Relaxed structures from a DFT study of the CsCl-type RhAl(110) / 8 Cl atoms per nm² / CsCl-type RhAl(110) junction

They can include metastable forms and reference structures, such as a clean host or a free molecule. Learned potentials proposed many of the starting structures, and made any amorphous part.

One of the parted halves (Al25Cl2Rh25), relaxed in r2SCAN with the first 20 atoms held:
52
Lattice="7.2959 0 0 2.432 8.5983 0 0 0 37" pbc="T T F"
Rh 3.648 0 6.5
Al 6.08 0.86 6.5
Rh 1.216 1.72 6.5
Al 3.648 2.579 6.5
Rh 6.08 3.439 6.5
Al 1.216 4.299 6.5
Rh 3.648 5.159 6.5
Al 6.08 6.019 6.5
Rh 8.512 6.879 6.5
Al 3.648 7.738 6.5
Rh 0 0 8.606
Al 2.432 0.86 8.606
Rh 4.864 1.72 8.606
Al 7.296 2.579 8.606
Rh 2.432 3.439 8.606
Al 4.864 4.299 8.606
Rh 7.296 5.159 8.606
Al 2.432 6.019 8.606
Rh 4.864 6.879 8.606
Al 7.296 7.738 8.606
Rh 3.648 0 10.708
Al 6.083 0.858 10.709
Rh 1.216 1.72 10.704
Al 3.655 2.576 10.701
Rh 6.082 3.446 10.705
Al 1.216 4.3 10.694
Rh 3.646 5.152 10.705
Al 6.073 6.022 10.702
Rh 8.513 6.878 10.704
Al 3.646 7.741 10.71
Rh 0.001 0 12.814
Al 2.437 0.867 12.836
Rh 4.874 1.72 12.784
Al 7.29 2.574 12.818
Rh 2.437 3.434 12.767
Rh 7.292 5.165 12.767
Al 2.44 6.025 12.818
Rh 4.855 6.879 12.784
Al 7.292 7.732 12.835
Al 4.865 4.299 12.861
Rh 3.648 0 14.82
Rh 1.212 1.793 14.846
Rh 6.135 3.464 14.842
Rh 3.599 5.134 14.84
Rh 8.519 6.804 14.847
Al 1.218 4.3 14.892
Al 6.014 0.802 14.96
Al 3.634 2.587 14.952
Al 6.096 6.01 14.953
Al 3.715 7.795 14.961
Cl 6.877 1.8 16.856
Cl 2.842 6.81 16.862

One of the parted halves (Al25Cl3Rh25), relaxed in r2SCAN with the first 20 atoms held:
53
Lattice="7.2959 0 0 2.432 8.5983 0 0 0 37" pbc="T T F"
Al 4.775 0.529 25.908
Rh 7.207 1.388 25.908
Al 2.343 2.248 25.908
Rh 4.775 3.108 25.908
Al 7.207 3.968 25.908
Rh 2.343 4.828 25.908
Al 4.775 5.688 25.908
Rh 7.207 6.547 25.908
Al 2.343 7.407 25.908
Rh 4.775 8.267 25.908
Al 1.127 0.529 28.014
Rh 3.559 1.388 28.014
Al 5.991 2.248 28.014
Rh 1.127 3.108 28.014
Al 3.559 3.968 28.014
Rh 5.991 4.828 28.014
Al 8.423 5.688 28.014
Rh 3.559 6.547 28.014
Al 5.991 7.407 28.014
Rh 8.423 8.267 28.014
Cl 3.774 0.017 17.553
Cl 6.801 3.193 17.64
Cl 2.881 8.163 17.689
Al 5.991 7.355 19.465
Al 1.184 0.613 19.591
Al 5.97 2.244 19.562
Al 3.556 3.981 19.558
Al 8.424 5.707 19.634
Rh 3.642 1.426 19.659
Rh 1.128 3.197 19.676
Rh 6.054 4.858 19.681
Rh 3.493 6.519 19.668
Rh 8.448 8.24 19.74
Al 4.772 5.69 21.649
Al 4.767 0.522 21.689
Rh 7.214 1.405 21.72
Al 2.354 2.256 21.66
Rh 4.774 3.101 21.728
Al 7.204 3.971 21.705
Rh 7.196 6.556 21.743
Al 2.361 7.415 21.706
Rh 4.779 8.27 21.694
Rh 2.349 4.826 21.753
Al 1.133 0.53 23.795
Rh 3.559 1.389 23.811
Al 5.994 2.249 23.809
Rh 1.131 3.108 23.813
Al 3.564 3.966 23.813
Rh 5.988 4.83 23.805
Al 8.419 5.692 23.814
Rh 3.56 6.547 23.811
Al 5.983 7.412 23.806
Rh 8.423 8.27 23.813

One of the parted halves (Al25Cl4Rh25), relaxed in r2SCAN with the first 20 atoms held:
54
Lattice="7.2959 0 0 2.432 8.5983 0 0 0 37" pbc="T T F"
Rh 3.648 0 6.5
Al 6.08 0.86 6.5
Rh 1.216 1.72 6.5
Al 3.648 2.579 6.5
Rh 6.08 3.439 6.5
Al 1.216 4.299 6.5
Rh 3.648 5.159 6.5
Al 6.08 6.019 6.5
Rh 8.512 6.879 6.5
Al 3.648 7.738 6.5
Rh 0 0 8.606
Al 2.432 0.86 8.606
Rh 4.864 1.72 8.606
Al 7.296 2.579 8.606
Rh 2.432 3.439 8.606
Al 4.864 4.299 8.606
Rh 7.296 5.159 8.606
Al 2.432 6.019 8.606
Rh 4.864 6.879 8.606
Al 7.296 7.738 8.606
Al 6.08 0.851 10.722
Rh 1.211 1.715 10.697
Al 3.646 2.567 10.712
Rh 6.074 3.435 10.694
Al 8.501 4.294 10.71
Rh 3.646 5.156 10.69
Al 6.072 6.019 10.717
Rh 8.512 6.879 10.694
Al 3.646 7.738 10.727
Rh 6.081 8.595 10.7
Al 2.428 0.841 12.837
Rh 4.858 1.703 12.794
Al 7.274 2.57 12.83
Rh 2.414 3.415 12.771
Al 4.856 4.294 12.808
Rh 7.282 5.151 12.776
Al 2.43 6.014 12.794
Rh 4.869 6.885 12.791
Al 7.301 7.723 12.841
Rh 9.722 8.594 12.806
Rh 3.605 5.119 14.733
Rh 1.125 1.618 14.81
Rh 5.968 3.375 14.804
Rh 8.501 6.739 14.788
Rh 6.042 8.485 14.834
Al 8.475 4.225 14.933
Al 3.584 2.542 14.955
Al 6.041 0.838 15.074
Al 6.086 5.981 15.062
Al 3.659 7.732 15.061
Cl 1.961 2.882 16.832
Cl 2.736 6.768 16.906
Cl 4.775 0.537 16.976
Cl 6.045 4.712 16.966

One of the parted halves (Al25ClRh25), relaxed in r2SCAN with the first 20 atoms held:
51
Lattice="7.2959 0 0 2.432 8.5983 0 0 0 37" pbc="T T F"
Al 4.775 0.529 25.908
Rh 7.207 1.388 25.908
Al 2.343 2.248 25.908
Rh 4.775 3.108 25.908
Al 7.207 3.968 25.908
Rh 2.343 4.828 25.908
Al 4.775 5.688 25.908
Rh 7.207 6.547 25.908
Al 2.343 7.407 25.908
Rh 4.775 8.267 25.908
Al 1.127 0.529 28.014
Rh 3.559 1.388 28.014
Al 5.991 2.248 28.014
Rh 1.127 3.108 28.014
Al 3.559 3.968 28.014
Rh 5.991 4.828 28.014
Al 8.423 5.688 28.014
Rh 3.559 6.547 28.014
Al 5.991 7.407 28.014
Rh 8.423 8.267 28.014
Cl 9.189 6.784 17.64
Al 6.017 2.26 19.538
Al 8.376 5.623 19.475
Al 1.176 0.606 19.567
Al 3.565 3.98 19.564
Al 5.996 7.426 19.56
Rh 3.572 1.409 19.689
Rh 1.145 3.123 19.71
Rh 5.988 4.828 19.69
Rh 3.573 6.643 19.664
Rh 8.503 8.309 19.668
Al 4.784 0.53 21.664
Al 2.352 2.257 21.692
Al 7.203 3.968 21.686
Rh 2.346 4.85 21.726
Al 4.775 5.694 21.666
Rh 7.221 6.548 21.717
Al 2.344 7.41 21.686
Rh 4.781 8.267 21.743
Rh 7.202 1.383 21.752
Rh 4.777 3.112 21.751
Al 1.129 0.53 23.814
Rh 3.56 1.383 23.811
Al 5.99 2.25 23.814
Rh 1.128 3.109 23.809
Al 3.557 3.975 23.803
Rh 5.992 4.835 23.811
Al 8.425 5.69 23.804
Rh 3.562 6.552 23.816
Al 5.999 7.405 23.802
Rh 8.424 8.266 23.817
